Relaxed point defects in Zr16Au17In15 (Fmm2)

Each is one defect in a periodic cell, named by the atoms that it adds and removes. Nearby atoms may have rearranged, and its site needn't be the most stable one. Unless it was free, the lattice is the bulk crystal's, which may come from another functional.

One In vacancy (Au17In14Zr16), relaxed in r2SCAN:
47
Lattice="0 -9.1766 6.4492 0 -9.1766 -6.4492 9.2019 0 -6.4492" pbc="T T T"
In 6.99 -11.414 -9.713
In 6.99 -6.939 -9.713
Zr 4.599 -9.177 -9.621
Au 9.183 -11.507 -8.03
Au 9.183 -6.846 -8.03
In 9.171 -9.177 -6.459
Zr 2.481 -11.428 -6.446
Zr 6.847 -11.401 -6.449
Zr 6.847 -6.952 -6.449
Zr 2.481 -6.926 -6.446
Au 4.193 -9.177 -6.268
Zr 0.223 -9.177 -5.769
Au 6.896 -13.722 -4.844
Au 6.855 -9.177 -4.806
Au 6.896 -4.631 -4.844
Zr 4.413 -9.177 -3.449
Zr 4.621 -13.76 -3.266
Zr 4.621 -4.593 -3.266
In 2.276 -16.063 -3.179
Zr 9.166 -13.695 -3.202
In 2.237 -11.596 -3.234
In 6.918 -11.43 -3.175
Zr 9.195 -9.177 -3.15
In 6.918 -6.923 -3.175
In 2.237 -6.757 -3.234
Zr 9.166 -4.658 -3.202
In 2.276 -2.29 -3.179
Au 1.051 -9.177 -3.057
Au 4.649 -16.041 -1.667
Au 4.558 -11.447 -1.678
Au 4.558 -6.906 -1.678
Au 4.649 -2.312 -1.667
Au 0.053 -16.225 -1.398
Au 0.053 -2.128 -1.398
In 4.538 -9.177 -0.062
In 0.005 -13.798 0.023
In 4.596 -13.738 -0.033
Zr 6.847 -11.493 -0.012
Zr 2.292 -11.434 0.013
Zr 2.292 -6.919 0.013
Zr 6.847 -6.86 -0.012
In 0.005 -4.555 0.023
In 4.596 -4.615 -0.033
Au 6.855 -9.177 1.493
Au 2.298 -13.716 1.593
Au 2.298 -4.637 1.593
Au 2.277 -9.177 1.656
